Relaxed structures: amorphous Fe39B25Co21Y15

A learned potential made each cell by melting and quenching, and DFT then relaxed it at 0 K.

A cell of the glass, with its volume free (B24Co21Fe38Y15), relaxed in r2SCAN:
98
Lattice="10.7933 0 0 0 10.7933 0 0 0 10.7933" pbc="T T T"
Co 0.542 6.687 0.044
Fe 0.118 9.425 0.396
B 10.546 0.63 0.471
Y 8.62 7.831 0.463
Co 6.494 9.893 0.464
B 3.359 10.032 0.495
Fe 1.915 0.53 0.753
B 3.818 7.218 0.783
Co 2.241 8.505 1.005
Fe 8.386 0.53 1.124
Fe 2.627 2.912 1.102
Fe 5.102 3.186 1.135
Fe 9.73 4.874 1.146
B 2.241 6.589 1.165
Fe 3.891 5.19 1.274
Fe 4.362 0.831 1.41
Co 8 3.063 1.365
Fe 5.759 6.974 1.547
Co 1.41 4.919 1.669
B 6.368 1.789 1.913
Fe 4.515 9.074 1.998
B 5.661 5.025 2.224
Fe 7.625 5.472 2.238
B 6.667 8.752 2.162
Fe 0.344 7.271 2.257
Y 10.783 2.204 2.568
B 2.6 1.511 2.692
Fe 6.265 10.712 2.733
B 7.416 7.435 2.899
Co 6.453 3.443 3.248
B 4.545 4.119 3.162
Y 1.725 9.827 3.192
Co 7.894 1.53 3.272
Y 8.981 9.574 3.298
Fe 2.591 3.647 3.517
Co 8.863 4.006 3.518
Co 9.185 6.599 3.492
Fe 4.592 1.931 3.593
Fe 0.258 5.047 3.614
Y 3.224 6.792 3.646
Co 5.985 8.57 4.048
Fe 4.386 10.276 4.257
Fe 0.101 7.652 4.74
Fe 2.265 1.444 4.766
Y 6.488 5.721 4.831
B 7.636 3.124 4.895
Co 9.212 1.967 5.113
B 3.677 2.883 5.309
Fe 0.501 2.959 5.491
Fe 5.631 3.137 5.593
B 2.314 3.865 5.568
Fe 1.336 5.768 5.635
Y 6.981 0.556 5.822
Co 2.599 10.072 5.825
Y 9.597 5.039 6.124
Co 1.973 7.939 6.112
Fe 4.257 0.94 6.254
Y 8.224 8.196 6.409
Y 10.753 10.647 6.387
B 9.674 2.523 6.92
Co 7.705 3.109 6.975
B 1.421 4.211 7.027
Y 4.842 8.775 6.956
Fe 2.822 2.653 7.243
Y 3.701 5.426 7.164
Co 10.777 7.623 7.193
B 6.1 4.262 7.424
Co 2.344 0.465 7.812
Fe 5.13 2.432 7.805
B 7.633 4.92 7.78
Fe 6.205 6.317 7.862
B 5.446 0.338 8.018
Fe 0.414 2.704 8.206
Fe 9.115 1.194 8.331
Fe 0.643 5.625 8.378
Co 8.607 6.524 8.524
B 2.068 4.046 8.691
Fe 7.701 10.046 8.699
Fe 9.259 3.945 8.794
Co 9.819 9.177 8.804
Y 1.989 8.577 9.037
B 10.364 7.281 9.203
B 5.73 9.958 9.234
Co 0.483 0.477 9.309
Fe 6.621 8.005 9.323
Fe 3.961 0.259 9.539
Fe 2.526 2.157 9.621
Fe 4.193 3.849 9.682
Co 4.671 6.576 9.691
Y 6.674 1.656 9.936
B 9.849 5.684 9.917
Fe 2.561 5.555 10.088
B 9.381 10.727 10.084
Y 6.902 4.985 10.346
Fe 0.615 4.04 10.356
Co 4.549 8.769 10.387
Fe 9.522 2.321 10.487
B 0.767 2.017 10.732

A cell of the glass, with its volume free (B26Co21Fe40Y15), relaxed in r2SCAN:
102
Lattice="10.9051 0 0 0 10.9051 0 0 0 10.9051" pbc="T T T"
B 3.543 3.563 0.029
B 2.308 8.969 0.122
B 9.124 1.505 0.221
Co 5.368 2.713 0.205
Y 2.975 6.232 0.402
Fe 0.583 7.831 0.497
B 9.61 8.489 0.608
Fe 4.829 0.409 0.735
Co 7.047 0.875 0.721
Co 7.837 3.1 1.12
Co 0.277 5.316 1.062
Fe 7.746 7.555 1.134
B 10.3 0.745 1.331
Fe 1.8 3.459 1.284
Fe 4.071 8.971 1.277
Fe 6.32 9.427 1.492
Fe 8.634 10.123 1.479
B 6.109 3.846 1.616
Co 8.718 5.198 1.741
Y 2.115 0.498 1.819
Fe 10.459 2.819 1.799
B 2.061 8.553 1.783
Fe 4.189 3.997 1.86
Fe 9.828 7.157 2.303
Fe 10.818 9.538 2.38
Fe 8.614 1.438 2.573
Y 5.598 6.415 2.669
Co 1.175 7.024 2.783
B 8.814 3.569 2.947
B 3.152 7.769 2.867
B 10.715 1.069 2.96
B 3.098 2.989 3.125
Fe 2.313 5.009 3.105
Y 5.532 1.741 3.188
Fe 10.69 4.809 3.337
Co 6.881 3.961 3.358
Fe 7.191 10.562 3.404
Fe 1.296 2.608 3.749
Fe 1.894 9.301 3.754
B 0.036 8.198 3.972
Fe 8.426 5.359 4.209
Fe 9.458 10.662 4.163
Y 8.213 8.175 4.435
Fe 0.857 0.359 4.505
B 8.066 1.245 4.522
Fe 9.892 2.57 4.464
Y 4.799 9.155 4.547
Co 10.453 6.559 5.021
Y 4.346 4.375 5.06
Fe 1.092 4.354 5.345
B 9.89 4.574 5.419
Y 2.212 7.143 5.372
Co 6.524 6.029 5.497
Fe 10.87 9.299 5.698
Y 3.259 1.294 5.808
Fe 7.134 10.89 5.796
B 0.708 2.037 5.907
B 2.038 9.839 5.905
Co 9.799 0.931 6.267
Y 7.568 3.031 6.354
B 8.903 9.883 6.381
B 0.912 0.266 6.489
Fe 8.767 5.882 6.689
B 5.267 10.579 6.771
Co 10.384 3.338 6.923
Co 3.688 9.395 7.058
Co 9.653 8 7.215
Fe 1.957 3.591 7.417
B 8.316 0.222 7.55
Y 6.79 8.492 7.607
B 2.109 10.555 7.597
Co 6.675 5.4 7.666
Co 1.349 8.628 7.683
Y 4.083 6.43 7.926
Co 6.388 0.758 7.958
Fe 1.076 1.494 8.102
Fe 10.283 10.313 8.058
Y 0.476 5.878 8.443
Y 4.724 3.183 8.498
Fe 4.121 0.204 8.614
Co 8.911 4.44 8.593
B 8.803 6.753 8.734
Fe 9.488 1.761 8.751
B 0.065 3.287 8.842
Fe 3.624 8.695 9.335
Co 10.447 8.309 9.385
Fe 7.994 0.028 9.649
B 1.638 8.119 9.626
Fe 1.569 10.398 9.61
Fe 7.511 2.596 9.695
B 5.906 1.169 9.846
Co 1.851 3.648 9.798
Co 8.128 8.525 9.997
Fe 5.738 9.949 10.013
Fe 3.044 1.61 10.307
Y 6.878 5.329 10.384
Fe 0.41 1.746 10.486
Fe 9.829 3.835 10.604
Co 9.49 6.483 10.646
Fe 5.556 7.751 10.635
B 3.369 10.328 10.613
Fe 10.275 10.355 10.616

A cell of the glass, with its volume free (B24Co21Fe38Y15), relaxed in r2SCAN:
98
Lattice="10.8428 0 0 0 10.8428 0 0 0 10.8428" pbc="T T T"
Y 6.933 0.517 0.11
Fe 0.29 7.644 0.144
B 6.747 8.574 0.242
B 10.192 3.984 0.278
Co 1.017 5.135 0.337
Co 3.908 5.069 0.356
Fe 2.643 6.986 0.527
Fe 9.401 2.074 0.646
Fe 5.022 7.349 0.624
B 2.78 10.756 0.631
Fe 8.042 4.056 0.902
Fe 9.521 6.059 0.951
Fe 9.626 10.563 1.184
Y 1.109 2.083 1.434
B 7.837 9.23 1.488
Fe 1.089 9.585 1.491
Fe 7.369 7.07 1.646
Fe 4.631 0.513 1.667
Co 5.852 5.133 1.653
Co 3.349 8.943 1.768
Fe 5.838 9.338 1.876
Co 6.669 2.707 2.329
Co 10.212 4.251 2.341
Co 9.524 8.51 2.317
Y 3.99 3.228 2.383
Fe 1.763 4.895 2.439
Fe 0.947 7.134 2.405
Fe 3.608 6.326 2.826
Fe 2.728 0.182 2.943
B 4.932 7.906 2.936
Fe 8.989 2.425 3.062
Fe 7.688 4.867 3.151
B 5.846 6.406 3.24
Fe 9.335 6.483 3.34
Y 7.401 0.001 3.69
B 0.179 5.377 3.835
Co 7.005 7.989 3.855
Fe 2.489 8.677 3.928
Fe 4.676 9.692 3.989
Y 10.727 10.587 4.002
Co 5.54 4.606 4.193
B 1.736 5.968 4.192
B 9.025 8.48 4.343
Fe 0.178 7.593 4.634
Fe 7.048 2.805 4.72
Fe 9.411 4.287 4.766
Co 4.857 7.228 4.948
Y 4.389 1.528 5.034
Y 1.237 3.074 4.984
Fe 3.446 5.007 4.984
B 6.591 6.239 4.952
Co 2.246 10.798 5.178
B 7.44 4.814 5.349
B 5.933 9.055 5.446
Fe 8.524 6.829 5.498
Fe 9.142 1.883 5.582
Co 2.487 7.11 5.552
B 1.334 9.048 5.781
Co 7.83 9.13 5.879
Co 0.246 5.588 5.957
B 8.996 10.745 6.11
B 8.141 3.564 6.344
Co 10.125 8.958 6.252
B 4.059 6.501 6.686
B 9.985 7.054 6.925
Fe 6.159 7.39 6.96
Co 10.228 3.469 7.062
Y 5.465 4.197 7.084
Co 1.034 7.548 7.129
Co 2.381 5.301 7.178
Fe 8.432 5.385 7.204
Y 3.605 9.177 7.196
Y 6.609 0.188 7.272
Y 0.406 0.636 7.426
B 8.987 9.923 7.647
B 1.216 3.77 7.773
Fe 8.383 7.892 7.986
Fe 4.326 6.428 8.733
Fe 10.689 8.693 8.699
Y 8.368 2.837 8.862
Y 10.431 5.681 8.994
Fe 2.069 7.105 9.074
B 7.728 9.547 9.087
Fe 5.947 8.555 9.168
Fe 2.486 4.484 9.339
Y 3.52 1.644 9.519
Fe 0.544 3.002 9.536
B 4.612 4.442 9.502
Fe 9.316 10.631 9.546
B 10.284 1.435 9.782
Y 6.963 5.958 9.772
B 3.861 8.105 9.757
Co 2.164 9.237 10.153
Co 0.962 0.359 10.27
Fe 8.773 8.385 10.559
B 10.717 9.562 10.554
Co 4.499 9.788 10.61
Fe 5.788 3.389 10.829

A cell of the glass, with its volume free (B26Co21Fe40Y15), relaxed in r2SCAN:
102
Lattice="10.8755 0 0 0 10.8755 0 0 0 10.8755" pbc="T T T"
Fe 2.168 2.894 0.036
Co 4.557 3.244 0.121
B 4.706 5.214 0.389
Fe 0.591 8.653 0.401
Y 2.646 0.309 0.491
Fe 7.386 8.718 0.524
Y 9.839 4.046 0.586
Fe 9.742 10.426 0.562
Y 2.159 5.637 0.803
Co 8.103 6.506 0.778
B 9.379 8.317 0.856
Co 2.951 8.479 0.956
Fe 6.74 4.335 1.162
B 9.674 1.463 1.548
Fe 10.284 6.675 1.598
Co 7.679 0.483 1.695
Y 5.267 9.913 1.812
B 8.538 9.586 1.997
Co 1.105 2.723 2.176
Co 8.197 2.795 2.221
B 1.616 9.361 2.248
Co 5.851 2.187 2.331
Fe 4.341 4.254 2.254
Y 5.39 6.808 2.322
Fe 3.44 2.038 2.439
Fe 0.609 0.439 2.579
B 9.427 0.139 2.782
Fe 1.329 7.342 2.766
Fe 8.18 7.794 2.762
Fe 10.369 9.017 2.778
Co 8.626 5.242 2.904
B 3.099 8.515 3.055
B 9.897 1.864 3.218
B 6.544 0.589 3.308
Fe 0.437 5.019 3.327
B 9.671 3.576 3.373
Fe 2.815 10.689 3.407
B 9.854 6.782 3.628
Co 6.524 4.427 3.723
Co 2.885 5.888 3.658
Co 8.007 10.077 3.829
B 4.882 3.049 3.936
B 6.604 8.481 4.044
B 1.918 1.537 4.118
Fe 2.67 3.587 4.097
Co 1.296 9.214 4.331
Fe 4.739 0.954 4.401
B 4.621 4.759 4.38
B 6.167 10.26 4.448
Fe 4.513 9.054 4.526
Fe 0.274 2.738 4.559
Fe 7.56 6.596 4.673
Y 7.605 2.146 4.921
Fe 0.543 6.898 4.986
Fe 5.275 6.857 5.065
Fe 9.365 8.247 5.082
Fe 2.78 7.661 5.235
Y 10.402 0.197 5.384
Y 9.567 5.019 5.741
Co 1.43 4.733 5.781
Co 3.53 5.495 5.938
Fe 4.261 3.05 5.975
Fe 7.008 9.079 6
B 5.266 10.299 5.953
B 0.581 8.663 6.13
Fe 1.962 2.473 6.294
Y 2.674 10.533 6.481
Y 6.209 4.759 6.813
B 10.364 7.457 6.808
Fe 5.349 1.199 6.895
Fe 1.535 6.778 7.223
Fe 8.071 7.14 7.199
Fe 9.261 9.207 7.292
B 5.847 10.109 7.555
Y 4.606 7.814 7.67
B 3.596 1.964 7.763
Y 10.568 2.865 8.114
B 7.176 8.975 8.073
Y 7.771 0.853 8.215
Fe 0.582 8.791 8.193
Fe 8.298 4.83 8.42
Co 5.368 2.721 8.649
Y 3.046 4.517 8.556
Fe 1.877 1.328 8.786
Fe 4.377 0.148 8.91
Co 10.704 10.84 9.072
Co 2.233 9.856 9.237
Y 10.178 6.641 9.38
Fe 7.072 7.172 9.437
B 3.681 2.087 9.547
Fe 2.374 7.592 9.55
Fe 8.771 9.231 9.584
Co 5.777 5.16 9.678
Fe 6.009 9.537 9.682
Co 7.262 3.276 9.875
B 4 9.112 10.125
B 7.707 5.283 10.252
Co 4.675 7.181 10.43
Co 8.61 1.608 10.647
Fe 5.979 1.35 10.748
B 7.463 10.691 10.703
Fe 0.15 1.539 10.781
